Relaxed structures from a DFT study of these cases:
- a regular As-As bond with added F near the interface of Al2O3 on As-terminated In0.5Ga0.5As(001)
- a regular As-As bond near the interface of Al2O3 on As-terminated In0.5Ga0.5As(001)

They can include metastable forms and reference structures, such as a clean host or a free molecule. Learned potentials proposed many of the starting structures, and made any amorphous part.

A periodic cell (Al58As56FGa24H4In24O81, charge +1), relaxed in HSE06:
248
Lattice="11.849 0 0 0 11.7451 0 -0.5169 -0.4714 31.2563" pbc="T T T"
As 0.911 0.752 0.209
As 7.94 2.098 0.228
As 4.149 4.751 0.194
As 8.102 7.759 0.258
As 10.642 4.862 0.376
H 5.253 5.78 0.385
As 0.648 6.53 0.456
As 3.428 9.35 0.628
As 9.573 9.714 0.631
In 11.797 2.785 1.526
In 5.767 8.74 1.509
In 5.708 2.972 1.65
Ga 2.643 11.492 1.577
Ga 8.498 0.03 1.712
Ga 8.998 5.955 1.845
In 11.677 8.634 1.842
Ga 2.611 5.77 1.855
As 4.1 1.336 2.985
As 10.065 1.422 3.069
As 7.366 4.437 3.094
As 1.398 4.172 3.247
As 4.178 7.221 3.165
As 7.204 10.203 3.159
As 1.376 10.151 3.276
As 10.13 7.319 3.49
Ga 8.674 2.856 4.547
In 5.637 -0.055 4.611
Ga 2.844 2.793 4.604
Ga 2.79 8.665 4.648
In 11.562 11.648 4.603
In 5.699 5.74 4.673
In 11.712 5.678 4.746
Ga 8.586 8.772 4.694
As 1.376 1.386 6.034
As 7.293 1.39 6.054
As 10.009 4.269 6.127
As 7.261 7.254 6.148
As 4.121 10.169 6.13
As 9.958 10.231 6.109
As 4.158 4.225 6.152
As 1.456 7.199 6.167
In 11.511 8.614 7.445
Ga 2.802 0.003 7.476
Ga 8.625 -0.062 7.573
In 5.749 2.788 7.634
In 11.652 2.828 7.565
Ga 2.774 5.688 7.614
Ga 8.662 5.777 7.586
In 5.716 8.733 7.65
As 0.982 10.562 8.664
As 9.986 1.418 9.02
As 4.152 1.302 9.104
As 1.404 4.249 9.075
As 7.319 4.301 9.082
As 4.187 7.128 9.07
As 10.05 7.205 9.093
As 7.343 10.184 9.085
F 1.894 9.453 9.87
Ga 2.786 2.796 10.544
Ga 8.684 2.854 10.536
In 11.636 5.686 10.543
In 5.767 -0.153 10.605
In 11.5 0.031 10.598
In 5.738 5.698 10.609
Ga 8.693 8.704 10.564
Ga 3.082 8.258 10.914
As 1.403 1.357 12.003
As 7.373 1.384 12.028
As 7.323 7.213 12.029
As 10.099 10.138 12.048
As 4.148 4.204 12.081
As 10.092 4.197 12.056
As 1.366 7.029 12.133
As 4.28 10.025 12.091
Ga 2.8 -0.198 13.338
Ga 8.678 5.694 13.427
Ga 8.777 -0.041 13.501
In -0.161 8.643 13.539
In -0.157 2.767 13.621
In 5.817 2.81 13.584
Ga 2.699 5.557 13.59
In 5.831 8.603 13.697
As 4.151 1.224 14.805
As 1.439 10.226 14.846
As 9.992 7.131 14.886
As 7.452 10.267 14.946
As 4.036 7.078 14.962
As 7.329 4.402 15.07
As 10.139 1.321 15.161
As 1.379 4.184 15.207
Ga 2.871 8.83 16.293
In 5.636 -0.21 16.398
Ga 8.816 8.761 16.352
Ga 2.791 2.472 16.452
Ga 8.712 2.92 16.493
In 11.532 5.775 16.51
In -0.076 -0.245 16.636
In 5.536 5.69 16.612
As 0.767 7.96 17.508
As 6.594 7.957 17.515
H 8.436 0.316 17.748
As 2.148 0.518 17.804
As 7.328 1.353 17.784
As 4.579 3.481 17.771
As 10.674 9.452 17.943
As 4.689 9.578 17.862
As 9.993 4.498 18.251
H 1.1 7.668 18.956
Al 3.02 3.948 19.452
O 9.616 -0.239 19.738
O 1.419 4.66 19.751
O 6.883 5.905 19.83
Al -0.152 3.741 19.871
Al 6.923 7.851 19.915
O 0.007 1.956 19.955
Al 8.636 5.716 19.979
Al 1.577 1.045 20.089
Al 7.475 1.747 20.218
O 6.949 9.626 20.185
O 4.545 0.352 20.31
O 8.781 7.49 20.397
Al 10.412 1.05 20.503
O 9.146 2.338 20.52
Al 8.346 10.675 20.516
O 2.757 2.487 20.643
O 3.831 5.168 20.556
Al 5.649 10.83 20.647
O 6.101 2.794 20.71
Al 4.508 1.96 20.764
Al 5.481 5.756 20.881
O 7.145 0.167 20.967
Al 2.14 5.842 21.044
O 5.459 7.522 21.089
O 1.131 -0.125 21.286
O 2.642 7.52 21.407
O 11.159 3.864 21.591
O 8.752 4.96 21.601
O 0.402 6.383 21.598
Al 9.845 8.248 21.662
O -0.305 8.882 21.848
O 9.142 9.877 21.875
Al 9.346 3.325 22.015
Al 4.146 8.325 22.013
O 4.742 10.041 22.02
O 10.505 0.746 22.279
O 6.249 5.13 22.403
Al 1.088 7.848 22.388
Al 0.645 10.396 22.371
O 4.419 2.656 22.496
Al 6.184 3.33 22.46
O 2.002 4.762 22.497
O 7.8 2.55 22.635
Al 0.204 4.984 22.631
Al 2.724 3.201 22.75
Al 7.931 5.894 22.919
O 9.27 7.17 22.982
O 1.932 9.394 23.028
Al 9.733 10.847 23.227
Al 11.422 1.849 23.329
O 1.248 2.43 23.302
Al 4.795 10.979 23.585
O 5.897 0.748 23.749
O 10.109 3.002 23.668
O 4.106 7.726 23.716
O 11.408 10.728 23.821
O 8.472 0.024 24.013
Al 7.478 1.484 24.01
O 3.544 0.516 24.116
O 1.241 7.291 24.086
O 7.088 7.041 24.239
O 6.126 3.154 24.309
O -0.395 5.169 24.316
Al 4.644 1.94 24.433
O 8.323 4.853 24.378
O 6.129 10.007 24.372
O 9.041 9.44 24.518
O 3.231 3.297 24.609
Al 8.801 7.718 24.618
Al 2.582 8.567 24.555
Al 5.39 7.185 24.785
O 3.764 9.97 24.849
Al 9.966 4.291 24.892
O -0.019 1.4 25.002
Al 7.707 10.453 24.956
Al 6.68 4.643 25.091
Al 1.534 2.389 25.202
O 5.109 5.479 25.255
Al 0.824 6.082 25.324
Al -0.125 -0.282 25.396
Al 3.024 -0.296 25.668
O 7.905 1.671 25.8
Al 3.6 4.613 25.801
O 2.482 5.903 25.94
O 9.58 6.983 25.948
O 1.359 10.744 25.936
Al 5.317 9.847 25.99
O 0.997 3.687 26.23
O 2.465 1.303 26.275
O 4.945 1.976 26.254
O 5.328 8.09 26.315
O 2.225 8.435 26.308
O 9.867 3.455 26.441
O 10.331 0.051 26.482
Al 9.529 1.671 26.598
O 7.105 10.258 26.592
Al 6.56 2.344 26.742
O 6.82 4.106 26.739
O 0.303 6.698 26.917
O 4.415 11.11 26.875
Al 10.593 7.553 27.23
O 11.148 9.251 27.258
Al 1.139 9.553 27.333
O 3.516 3.854 27.443
Al 3.505 2.036 27.525
Al 2.16 6.987 27.464
Al 1.115 3.655 27.967
Al 5.213 7.62 28.048
Al 10.631 10.825 27.982
O 3.84 6.53 28.246
Al 9.696 3.715 28.292
Al 6.759 4.847 28.338
Al 7.688 10.027 28.253
O 9.38 1.94 28.366
O 6.903 2.028 28.406
O 6.592 6.581 28.426
O 8.391 8.473 28.382
O 0.47 11.119 28.375
O 1.858 2.129 28.608
O 1.784 8.447 28.647
Al 4.755 11.223 28.636
O 11.359 4.11 28.663
O 8.465 4.915 28.749
O 1.695 5.285 28.695
O 9.051 11.122 28.706
O 10.333 6.764 28.816
O 4.71 9.158 28.784
O 4.456 1.339 28.89
Al 3.62 4.892 28.959
O 6.55 11.182 29.008
Al 8.436 6.863 29.081
Al 8.002 0.814 29.186
O 5.428 4.097 29.207
O 2.985 11.042 29.188
Al 1.557 0.458 29.336
Al -0.078 5.748 29.295
Al 3.063 9.279 29.573
Al 5.676 2.355 29.672
H 9.459 9.453 30.455

A periodic cell (Al58As56FGa24H4In24O81, charge +1), relaxed in HSE06:
248
Lattice="11.849 0 0 0 11.7451 0 -0.5169 -0.4714 31.2563" pbc="T T T"
As 0.912 0.74 0.205
As 7.925 2.077 0.227
As 4.138 4.729 0.189
As 8.1 7.741 0.257
As 10.63 4.837 0.378
H 5.237 5.762 0.388
As 0.639 6.5 0.459
As 3.448 9.342 0.629
As 9.57 9.694 0.631
In 11.792 2.763 1.529
In 5.783 8.729 1.526
In 5.699 2.958 1.646
Ga 2.638 11.475 1.573
Ga 8.48 0.004 1.708
Ga 8.99 5.938 1.846
In 11.675 8.608 1.842
Ga 2.601 5.734 1.86
As 4.099 1.315 2.982
As 10.044 1.397 3.051
As 7.357 4.419 3.093
As 4.169 7.202 3.148
As 7.229 10.175 3.194
As 1.388 4.14 3.261
As 1.369 10.135 3.266
As 10.126 7.297 3.491
Ga 8.673 2.837 4.538
Ga 2.822 2.735 4.614
Ga 2.789 8.644 4.635
In 11.51 11.601 4.577
In 5.634 11.672 4.607
In 5.693 5.737 4.66
Ga 8.63 8.751 4.749
In 11.701 5.659 4.751
As 1.305 1.328 6.007
As 7.326 1.34 6.053
As 4.136 4.212 6.135
As 9.993 4.248 6.127
As 1.438 7.199 6.141
As 4.105 10.168 6.114
As 7.25 7.241 6.155
As 10.031 10.176 6.188
Ga 2.59 11.577 7.45
Ga 8.69 -0.077 7.597
In 5.846 2.849 7.562
In 11.629 2.796 7.558
Ga 2.777 5.726 7.576
Ga 8.658 5.767 7.583
In 5.679 8.716 7.641
In 11.673 8.67 7.605
As 3.814 1.605 8.758
As 1.331 4.327 9.026
As 10.082 1.326 9.065
As 7.341 4.303 9.117
As 4.138 7.162 9.063
As 10.061 7.194 9.067
As 1.419 10.139 9.095
As 7.39 10.119 9.064
F 4.571 0.379 9.893
Ga 8.76 2.816 10.511
Ga 2.653 2.923 10.544
Ga 2.798 8.609 10.534
In 11.658 -0.145 10.556
In 5.706 5.743 10.592
In 11.605 5.731 10.569
Ga 8.741 8.66 10.56
In 6.185 11.216 11.052
As 1.404 1.361 11.987
As 1.381 7.17 12.008
As 7.32 7.21 12.027
As 7.47 1.44 12.117
As 4.134 4.231 12.051
As 10.097 4.193 12.063
As 4.202 9.934 12.109
As 10.097 10.15 12.058
Ga 2.834 -0.163 13.323
Ga 8.67 5.688 13.424
Ga 2.683 5.658 13.494
In -0.17 8.642 13.524
Ga 8.846 -0.025 13.568
In -0.143 2.769 13.615
In 5.785 2.833 13.589
In 5.779 8.534 13.717
As 4.155 1.235 14.819
As 1.442 10.242 14.818
As 9.987 7.128 14.878
As 7.429 10.255 14.912
As 4.005 7.051 15
As 1.392 4.239 15.148
As 7.321 4.406 15.073
As 10.182 1.34 15.202
Ga 8.802 8.764 16.331
Ga 2.86 8.851 16.284
In 5.647 -0.211 16.396
Ga 2.78 2.516 16.429
Ga 8.713 2.929 16.5
In 11.534 5.778 16.495
In 5.531 5.678 16.637
In -0.046 11.493 16.644
As 0.759 7.968 17.495
As 6.586 7.958 17.51
H 8.449 0.318 17.745
As 2.165 0.552 17.797
As 7.336 1.349 17.782
As 4.578 3.468 17.776
As 10.663 9.456 17.928
As 4.684 9.583 17.857
As 9.997 4.503 18.245
H 1.092 7.677 18.943
Al 3.016 3.941 19.453
O 9.613 -0.244 19.737
O 1.416 4.655 19.748
O 6.881 5.9 19.825
Al -0.155 3.737 19.867
Al 6.92 7.847 19.911
O 0.004 1.951 19.953
Al 8.634 5.713 19.976
Al 1.576 1.043 20.086
Al 7.475 1.741 20.217
O 6.946 9.621 20.181
O 4.54 0.347 20.31
O 8.778 7.486 20.394
Al 10.41 1.045 20.501
O 9.146 2.334 20.516
Al 8.343 10.669 20.514
O 3.829 5.163 20.554
Al 5.645 10.825 20.643
O 2.753 2.485 20.652
O 6.1 2.79 20.707
Al 4.507 1.955 20.763
Al 5.479 5.751 20.878
O 7.141 0.162 20.964
Al 2.138 5.836 21.042
O 5.457 7.517 21.085
O 1.129 -0.133 21.276
O 2.64 7.515 21.404
O 11.156 3.86 21.587
O 8.749 4.956 21.597
O 0.4 6.378 21.596
Al 9.842 8.243 21.66
O -0.308 8.877 21.845
O 9.139 9.871 21.873
Al 9.345 3.321 22.012
Al 4.143 8.318 22.01
O 4.74 10.035 22.017
O 10.504 0.74 22.277
O 6.247 5.125 22.399
Al 1.085 7.843 22.386
Al 0.643 10.39 22.366
O 4.42 2.65 22.495
Al 6.183 3.325 22.458
O 1.999 4.755 22.494
O 7.798 2.543 22.63
Al 0.201 4.979 22.629
Al 2.721 3.192 22.741
Al 7.929 5.888 22.917
O 9.269 7.165 22.98
O 1.929 9.389 23.026
Al 9.732 10.84 23.225
Al 11.419 1.842 23.328
O 1.245 2.422 23.298
Al 4.793 10.973 23.582
O 5.895 0.741 23.746
O 10.107 2.996 23.665
O 4.104 7.719 23.712
O 11.407 10.724 23.818
O 8.47 0.018 24.01
Al 7.476 1.478 24.008
O 3.542 0.509 24.112
O 1.239 7.285 24.084
O 7.086 7.035 24.237
O 6.126 3.147 24.306
O -0.398 5.163 24.314
Al 4.641 1.934 24.429
O 8.322 4.847 24.375
O 6.127 10 24.369
O 9.04 9.434 24.515
O 3.228 3.29 24.604
Al 8.8 7.712 24.617
Al 2.579 8.561 24.553
Al 5.388 7.177 24.781
O 3.762 9.962 24.845
Al 9.964 4.284 24.89
O -0.021 1.394 25.001
Al 7.705 10.446 24.953
Al 6.679 4.636 25.089
Al 1.532 2.383 25.198
O 5.107 5.471 25.251
Al 0.822 6.074 25.321
Al -0.126 -0.288 25.394
Al 3.022 -0.303 25.664
O 7.902 1.663 25.798
Al 3.597 4.605 25.797
O 2.481 5.897 25.938
O 9.578 6.977 25.947
O 1.357 10.736 25.933
Al 5.315 9.838 25.987
O 4.942 1.969 26.25
O 0.995 3.682 26.225
O 2.462 1.296 26.27
O 5.325 8.082 26.312
O 2.224 8.429 26.307
O 9.864 3.447 26.439
O 10.329 0.042 26.479
Al 9.526 1.663 26.596
O 7.104 10.247 26.588
Al 6.558 2.336 26.739
O 6.818 4.098 26.737
O 0.302 6.691 26.913
O 4.413 11.103 26.87
Al 10.592 7.545 27.229
O 11.147 9.243 27.258
Al 1.138 9.546 27.332
O 3.514 3.847 27.439
Al 3.503 2.029 27.52
Al 2.158 6.981 27.462
Al 1.113 3.648 27.963
Al 5.211 7.611 28.045
Al 10.629 10.817 27.981
O 3.838 6.522 28.244
Al 7.687 10.017 28.25
Al 9.694 3.705 28.291
Al 6.757 4.838 28.336
O 9.376 1.931 28.364
O 6.9 2.022 28.404
O 6.59 6.572 28.422
O 8.39 8.464 28.381
O 0.469 11.113 28.371
O 1.855 2.121 28.603
O 1.784 8.44 28.647
Al 4.753 11.215 28.631
O 11.357 4.1 28.661
O 8.463 4.907 28.747
O 1.692 5.277 28.693
O 9.049 11.113 28.705
O 10.333 6.754 28.816
O 4.71 9.151 28.779
O 4.453 1.331 28.884
Al 3.617 4.883 28.956
O 6.548 11.174 29.002
Al 8.434 6.853 29.078
Al 7.996 0.805 29.183
O 5.424 4.09 29.205
O 2.984 11.033 29.183
Al 1.557 0.451 29.332
Al -0.079 5.736 29.296
Al 3.065 9.27 29.572
Al 5.67 2.347 29.67
H 9.455 9.435 30.456

A periodic cell (Al58As56FGa24H4In24O81, net moment 1 μB), relaxed in HSE06:
248
Lattice="11.849 0 0 0 11.7451 0 -0.5169 -0.4714 31.2563" pbc="T T T"
As 4.125 4.55 0.122
As 0.937 0.716 0.216
As 7.998 2.057 0.236
As 8.141 7.711 0.249
As 10.633 4.752 0.378
H 5.18 5.62 0.361
As 0.649 6.41 0.467
As 3.485 9.325 0.638
As 9.646 9.648 0.583
In 5.812 8.683 1.545
In 11.789 2.703 1.58
Ga 2.664 11.444 1.583
In 5.762 2.882 1.664
Ga 8.602 11.713 1.698
Ga 2.601 5.541 1.813
Ga 9.018 5.886 1.844
In 11.698 8.542 1.841
As 4.111 1.298 2.996
As 4.186 7.012 3.028
As 10.116 1.328 3.146
As 7.401 4.367 3.108
As 7.335 10.141 3.138
As 1.396 4.048 3.318
As 1.382 10.083 3.25
As 10.157 7.239 3.494
In 5.745 -0.063 4.525
Ga 2.753 8.441 4.459
Ga 8.699 2.785 4.596
Ga 2.873 2.699 4.708
In 5.735 5.695 4.673
In 11.633 11.555 4.706
In 11.717 5.608 4.788
Ga 8.669 8.703 4.76
As 4.547 9.629 5.534
As 7.291 1.347 6.109
As 1.52 1.196 6.183
As 4.174 4.218 6.172
As 10.067 4.16 6.181
As 1.448 7.174 6.153
As 7.338 7.153 6.174
As 10.027 10.165 6.211
Ga 8.66 -0.095 7.627
In -0.111 2.72 7.615
Ga 2.788 5.712 7.619
Ga 8.727 5.71 7.614
In 5.743 8.658 7.637
In 11.675 8.674 7.613
In 5.753 2.803 7.675
F 4.172 10.762 7.797
Ga 2.688 0.072 8.08
As 10.047 1.352 9.085
As 1.375 4.31 9.098
As 7.321 4.321 9.123
As 4.102 7.218 9.079
As 10.039 7.237 9.093
As 7.287 10.203 9.095
As 1.304 10.147 9.215
As 4.146 1.564 9.34
Ga 8.707 2.847 10.548
In 5.724 -0.089 10.627
In 11.574 -0.088 10.643
In 11.595 5.749 10.57
In 5.685 5.788 10.588
Ga 2.742 8.656 10.587
Ga 8.668 8.749 10.565
Ga 2.738 2.995 10.697
As 1.349 1.441 12.037
As 1.337 7.2 12.042
As 7.285 7.268 12.028
As 4.161 10.092 12.019
As 7.352 1.432 12.051
As 10.061 4.244 12.075
As 10.026 10.185 12.109
As 4.13 4.372 12.174
Ga 2.769 -0.109 13.33
Ga 8.637 5.749 13.426
Ga 8.728 0.021 13.534
In -0.206 8.69 13.545
In -0.194 2.836 13.647
In 5.788 2.877 13.588
Ga 2.647 5.762 13.57
In 5.732 8.684 13.619
As 4.122 1.29 14.814
As 9.951 7.176 14.904
As 1.41 10.29 14.85
As 7.374 10.309 14.932
As 3.993 7.197 15.001
As 7.301 4.461 15.086
As 10.109 1.382 15.182
As 1.359 4.299 15.182
Ga 8.763 8.822 16.338
Ga 2.829 8.927 16.343
In 5.597 -0.155 16.403
Ga 2.763 2.573 16.43
Ga 8.688 2.975 16.497
In 11.504 5.832 16.519
In -0.101 -0.187 16.635
In 5.498 5.759 16.602
As 0.72 8.027 17.529
As 6.561 8.009 17.536
H 8.415 0.356 17.731
As 2.123 0.611 17.794
As 7.309 1.395 17.776
As 4.568 3.535 17.766
As 10.623 9.518 17.939
As 4.681 9.649 17.916
As 9.99 4.524 18.264
H 1.034 7.734 18.981
Al 3.011 3.959 19.455
O 9.582 -0.215 19.752
O 1.411 4.67 19.764
O 6.882 5.909 19.836
Al -0.162 3.754 19.877
Al 6.917 7.853 19.924
O -0.004 1.968 19.977
Al 8.635 5.722 19.987
Al 1.572 1.062 20.096
Al 7.467 1.752 20.202
O 6.942 9.62 20.211
O 4.5 0.363 20.328
O 8.776 7.494 20.407
Al 10.398 1.063 20.51
O 9.135 2.351 20.529
Al 8.321 10.685 20.528
O 3.825 5.17 20.574
Al 5.606 10.821 20.6
O 2.749 2.511 20.679
O 6.099 2.804 20.714
Al 4.505 1.972 20.774
O 7.105 0.175 20.941
Al 5.479 5.753 20.886
Al 2.136 5.845 21.055
O 5.454 7.517 21.098
O 1.13 -0.12 21.285
O 2.635 7.525 21.411
O 11.152 3.873 21.601
O 8.747 4.966 21.612
O 0.397 6.388 21.609
Al 9.839 8.259 21.666
O -0.308 8.889 21.85
O 9.138 9.889 21.88
Al 9.341 3.332 22.025
Al 4.142 8.324 22.013
O 4.729 10.04 22.01
O 10.501 0.75 22.286
O 6.248 5.131 22.412
Al 1.083 7.854 22.393
Al 0.646 10.401 22.371
O 4.426 2.658 22.506
Al 6.187 3.331 22.465
O 1.997 4.766 22.51
O 7.801 2.552 22.648
Al 0.199 4.988 22.64
Al 2.72 3.196 22.725
Al 7.93 5.9 22.928
O 9.275 7.175 22.988
O 1.928 9.397 23.034
Al 9.738 10.86 23.226
Al 11.422 1.852 23.333
O 1.248 2.428 23.298
Al 4.798 10.977 23.573
O 10.11 3.003 23.678
O 4.105 7.72 23.716
O 5.898 0.744 23.753
O 11.411 10.732 23.822
O 8.471 0.026 24.016
Al 7.474 1.487 24.021
O 3.545 0.51 24.111
O 1.239 7.296 24.091
O 7.092 7.048 24.24
O 6.129 3.147 24.314
O -0.396 5.17 24.325
Al 4.643 1.936 24.432
O 8.324 4.856 24.387
O 6.131 10.003 24.364
O 9.048 9.442 24.522
O 3.231 3.29 24.605
Al 8.809 7.721 24.625
Al 2.584 8.566 24.558
Al 5.392 7.178 24.78
O 3.769 9.965 24.844
Al 9.967 4.291 24.904
O -0.009 1.396 25.002
Al 7.708 10.449 24.951
Al 6.684 4.631 25.097
Al 1.545 2.385 25.196
O 5.114 5.472 25.255
Al 0.827 6.083 25.326
Al -0.116 -0.285 25.398
Al 3.03 -0.302 25.664
O 7.904 1.662 25.812
Al 3.601 4.605 25.794
O 2.487 5.897 25.937
O 1.366 10.734 25.933
O 9.59 6.98 25.95
Al 5.32 9.839 25.983
O 1.005 3.679 26.227
O 2.472 1.295 26.271
O 4.952 1.965 26.255
O 5.329 8.083 26.31
O 2.238 8.429 26.314
O 9.87 3.448 26.449
O 10.341 0.047 26.484
Al 9.531 1.664 26.604
O 7.11 10.243 26.586
O 6.828 4.093 26.742
Al 6.562 2.332 26.762
O 0.31 6.699 26.915
O 4.42 11.101 26.871
Al 10.598 7.549 27.24
O 11.16 9.245 27.263
Al 1.151 9.546 27.339
O 3.522 3.841 27.433
Al 3.513 2.022 27.524
Al 2.166 6.976 27.47
Al 1.128 3.644 27.963
Al 5.219 7.609 28.043
Al 10.643 10.819 27.985
O 3.851 6.514 28.246
Al 7.703 10.01 28.245
Al 9.707 3.698 28.309
Al 6.777 4.847 28.333
O 9.385 1.926 28.37
O 6.905 2.021 28.427
O 6.607 6.58 28.412
O 8.421 8.458 28.362
O 0.483 11.114 28.372
O 1.867 2.115 28.604
Al 4.765 11.21 28.633
O 11.374 4.094 28.661
O 8.481 4.911 28.744
O 1.705 5.281 28.683
O 1.797 8.438 28.654
O 9.06 11.108 28.702
O 10.355 6.751 28.825
O 4.721 9.147 28.777
O 4.469 1.327 28.888
Al 3.636 4.869 28.949
O 6.56 11.164 28.999
Al 8.455 6.854 29.085
Al 8.005 0.796 29.195
O 5.446 4.1 29.196
O 2.997 11.028 29.188
Al 1.57 0.447 29.343
Al -0.062 5.726 29.304
Al 3.08 9.266 29.583
Al 5.669 2.358 29.695
H 9.576 9.329 30.41

A periodic cell (Al58As56FGa24H4In24O81, charge -1), relaxed in HSE06:
248
Lattice="11.849 0 0 0 11.7451 0 -0.5169 -0.4714 31.2563" pbc="T T T"
As 0.894 0.718 0.204
As 7.96 2.061 0.242
As 4.154 4.704 0.195
As 8.122 7.729 0.274
As 10.665 4.802 0.41
H 5.253 5.737 0.39
As 0.667 6.472 0.523
As 3.453 9.3 0.623
As 9.603 9.672 0.659
In 0.007 2.751 1.601
In 5.784 8.73 1.577
Ga 2.647 11.444 1.554
In 5.715 2.905 1.674
Ga 8.523 -0.019 1.771
Ga 2.623 5.662 1.927
Ga 9.005 5.904 1.864
In 11.688 8.584 1.913
As 4.106 1.254 2.918
As 10.101 1.375 3.099
As 7.377 4.381 3.117
As 4.186 7.175 3.168
As 7.242 10.166 3.233
As 1.403 10.123 3.296
As 1.501 4.033 3.356
As 10.145 7.239 3.527
Ga 8.715 2.806 4.594
In 5.606 -0.05 4.681
In 5.726 5.733 4.69
Ga 2.802 8.605 4.681
In 11.573 11.591 4.663
Ga 2.988 2.579 4.833
In 11.76 5.588 4.755
Ga 8.655 8.73 4.767
F 4.292 1.41 5.927
As 7.373 1.34 6.084
As 4.126 10.086 6.144
As 1.332 1.271 6.16
As 10.033 4.235 6.164
As 4.161 4.318 6.204
As 1.418 7.18 6.174
As 7.293 7.218 6.177
As 10.041 10.157 6.209
Ga 8.691 -0.09 7.609
In 5.704 2.73 7.57
In 11.641 2.774 7.625
Ga 8.665 5.731 7.62
Ga 2.782 5.754 7.634
In 11.659 8.653 7.633
Ga 2.768 11.589 7.592
In 5.711 8.676 7.657
As 4.134 1.297 9.124
As 10.059 1.319 9.112
As 7.301 4.245 9.081
As 1.403 4.264 9.079
As 4.133 7.184 9.122
As 10.039 7.193 9.102
As 1.412 10.118 9.111
As 7.325 10.178 9.092
Ga 2.773 2.794 10.543
Ga 8.701 2.818 10.53
In 11.661 -0.154 10.561
In 5.744 -0.136 10.608
In 5.711 5.702 10.574
In 11.622 5.692 10.554
Ga 2.755 8.625 10.57
Ga 8.681 8.702 10.562
As 1.372 1.376 12.013
As 7.353 1.396 12.04
As 1.351 7.159 12.029
As 7.288 7.215 12.018
As 4.178 10.052 12.018
As 4.12 4.236 12.077
As 10.068 4.203 12.064
As 10.073 10.155 12.061
Ga 2.787 -0.155 13.322
Ga 8.648 5.707 13.412
Ga 8.753 -0.028 13.492
Ga 2.668 5.666 13.501
In -0.198 8.647 13.523
In -0.178 2.784 13.611
In 5.783 2.832 13.567
In 5.74 8.629 13.604
As 4.132 1.247 14.817
As 1.421 10.242 14.838
As 9.961 7.134 14.89
As 7.398 10.26 14.905
As 4.003 7.113 14.963
As 7.306 4.413 15.071
As 10.123 1.334 15.162
As 1.373 4.241 15.16
Ga 8.777 8.777 16.323
Ga 2.842 8.857 16.301
In 5.62 -0.208 16.379
Ga 2.768 2.523 16.431
Ga 8.693 2.926 16.474
In 11.517 5.784 16.494
In -0.089 -0.234 16.622
In 5.513 5.712 16.591
As 0.73 7.978 17.512
As 6.569 7.97 17.526
H 8.426 0.322 17.744
As 2.122 0.569 17.803
As 7.316 1.357 17.775
As 4.564 3.499 17.778
As 10.634 9.47 17.93
As 4.679 9.6 17.886
As 9.987 4.507 18.261
H 1.047 7.678 18.962
Al 3.008 3.951 19.457
O 9.6 -0.228 19.758
O 1.41 4.665 19.767
O 6.883 5.9 19.842
Al -0.166 3.751 19.878
Al 6.918 7.845 19.917
O -0.005 1.965 19.98
Al 8.637 5.713 19.989
Al 1.567 1.054 20.095
Al 7.47 1.742 20.198
O 6.945 9.616 20.203
O 4.518 0.359 20.332
O 8.776 7.487 20.412
Al 10.401 1.058 20.518
O 9.133 2.341 20.538
Al 8.331 10.676 20.526
O 3.825 5.167 20.572
Al 5.622 10.821 20.617
O 2.745 2.5 20.676
O 6.107 2.794 20.72
Al 4.505 1.972 20.765
Al 5.479 5.75 20.888
O 7.121 0.167 20.952
Al 2.136 5.841 21.055
O 5.455 7.515 21.098
O 1.122 -0.12 21.293
O 2.638 7.522 21.411
O 11.15 3.87 21.604
O 8.746 4.961 21.617
O 0.399 6.386 21.61
Al 9.837 8.251 21.672
O -0.31 8.886 21.855
O 9.136 9.881 21.886
Al 9.34 3.326 22.032
Al 4.145 8.322 22.017
O 4.737 10.038 22.019
O 10.499 0.748 22.295
O 6.245 5.127 22.413
Al 1.086 7.854 22.39
Al 0.64 10.4 22.379
O 4.423 2.659 22.503
Al 6.186 3.325 22.471
O 1.998 4.764 22.51
Al 0.2 4.985 22.642
O 7.802 2.552 22.662
Al 2.721 3.195 22.738
Al 7.927 5.894 22.933
O 9.271 7.171 22.995
O 1.929 9.399 23.031
Al 9.73 10.852 23.236
Al 11.422 1.85 23.342
O 1.245 2.432 23.307
Al 4.797 10.979 23.585
O 10.112 3.005 23.686
O 4.105 7.721 23.719
O 5.895 0.748 23.761
O 11.403 10.726 23.83
O 8.468 0.024 24.027
Al 7.472 1.486 24.033
O 3.543 0.513 24.12
O 1.242 7.298 24.084
O 7.086 7.043 24.244
O 6.123 3.15 24.319
O -0.398 5.173 24.325
Al 4.64 1.94 24.446
O 8.321 4.853 24.395
O 6.131 10.008 24.376
O 9.042 9.437 24.525
O 3.229 3.291 24.615
Al 8.802 7.715 24.633
Al 2.582 8.569 24.562
Al 5.386 7.174 24.79
O 3.768 9.966 24.849
Al 9.967 4.292 24.914
O -0.007 1.389 25.006
Al 7.708 10.447 24.966
Al 6.68 4.63 25.11
Al 1.54 2.383 25.21
O 5.108 5.469 25.265
Al 0.822 6.096 25.321
Al -0.123 -0.288 25.408
Al 3.029 -0.3 25.674
O 7.897 1.665 25.821
Al 3.594 4.604 25.814
O 2.475 5.894 25.939
O 1.365 10.732 25.929
O 9.579 6.977 25.961
Al 5.32 9.837 25.997
O 0.995 3.672 26.239
O 2.471 1.296 26.283
O 4.943 1.978 26.266
O 5.326 8.08 26.315
O 2.234 8.428 26.313
O 10.332 0.05 26.49
O 9.864 3.449 26.459
Al 9.521 1.666 26.622
O 7.111 10.232 26.598
Al 6.555 2.335 26.775
O 6.823 4.097 26.756
O 0.3 6.715 26.895
O 4.424 11.107 26.873
Al 10.59 7.544 27.255
O 11.148 9.246 27.265
Al 1.142 9.545 27.338
Al 3.5 2.03 27.547
O 3.505 3.85 27.456
Al 2.143 6.973 27.48
Al 1.119 3.655 27.977
Al 10.637 10.82 27.996
Al 5.206 7.608 28.052
O 3.836 6.517 28.245
Al 9.7 3.7 28.328
Al 7.7 10.003 28.262
O 9.381 1.928 28.384
O 6.904 2.012 28.432
Al 6.765 4.849 28.353
O 6.593 6.581 28.429
O 8.424 8.453 28.374
O 0.481 11.117 28.361
O 1.861 2.122 28.615
O 1.783 8.442 28.649
Al 4.758 11.212 28.642
O 11.366 4.09 28.681
O 1.681 5.294 28.698
O 9.053 11.108 28.709
O 8.47 4.91 28.763
O 10.356 6.743 28.84
O 4.708 9.151 28.771
O 4.465 1.33 28.898
Al 3.622 4.885 28.983
O 6.552 11.156 29.007
Al 8.453 6.857 29.122
Al 7.998 0.793 29.219
O 5.434 4.09 29.205
O 2.988 11.032 29.182
Al 1.556 0.448 29.355
Al -0.087 5.709 29.381
Al 3.066 9.268 29.583
Al 5.675 2.351 29.711
H 9.524 9.405 30.49
